Relaxed structures: Pnma Ca2GeO4(100) on I4/mmm Bi2O2Se(112)

1 cell of Ca2GeO4(100) on 1 of Bi2O2Se(112), with [001] along [1-10]; the film is strained by +4.9% and −1.0% in the plane and −1.8% along its normal. The learned potential PET-MAD placed the film on the substrate, for up to three pairs of terminations. DFT then relaxed up to 6 Å on each side of the interface, with the rest of the substrate held and the rest of the film rigid, and the same atoms of each slab alone.

The strained slab of Pnma Ca2GeO4(100) alone (16 Ca, 8 Ge and 32 O atoms), relaxed in r2SCAN+rVV10:
56
Lattice="5.4935 0 0 0 6.7008 0 0 0 34.56" pbc="T T F"
Ca 0.543 4.064 6.826
O 1.486 2.169 7.183
O 1.487 5.959 7.184
Ge 0.803 0.713 7.919
O 4.569 0.713 8.134
O 4.617 4.064 8.434
Ca 3.142 2.342 8.941
Ca 3.141 5.785 8.942
O 1.643 0.713 9.504
O 1.713 4.063 9.901
Ge 5.456 4.064 10.049
O 4.659 2.681 10.799
O 4.659 5.446 10.8
Ca 0.319 0.714 11.365
Ca 3.037 4.064 12.037
O 1.891 2.093 12.654
O 1.894 6.036 12.652
Ge 2.701 0.714 13.429
O 4.466 0.714 13.486
O 4.266 4.064 13.96
Ca 0.333 2.388 14.495
Ca 0.331 5.739 14.493
O 1.893 0.713 15.027
O 1.692 4.064 15.501
Ge 3.457 4.064 15.558
O 4.265 2.684 16.333
O 4.265 5.443 16.335
Ca 3.121 0.713 16.951
Ca 0.374 4.064 17.609
O 1.52 2.092 18.225
O 1.518 6.034 18.228
Ge 0.71 0.714 19.001
O 4.439 0.714 19.059
O 4.639 4.064 19.533
Ca 3.078 2.39 20.065
Ca 3.079 5.74 20.067
O 1.519 0.716 20.6
O 1.719 4.065 21.073
Ge 5.448 4.064 21.131
O 4.64 2.686 21.907
O 4.639 5.443 21.907
Ca 0.29 0.714 22.524
Ca 3.066 4.062 23.198
O 1.911 2.094 23.758
O 1.912 6.029 23.756
Ge 2.71 0.711 24.503
O 4.459 0.712 24.648
O 4.387 4.06 25.06
Ca 0.392 2.43 25.621
Ca 0.392 5.691 25.616
O 1.875 0.711 26.12
O 1.823 4.062 26.422
Ge 3.547 4.064 26.646
O 4.231 2.606 27.375
O 4.231 5.522 27.372
Ca 3.284 0.714 27.744
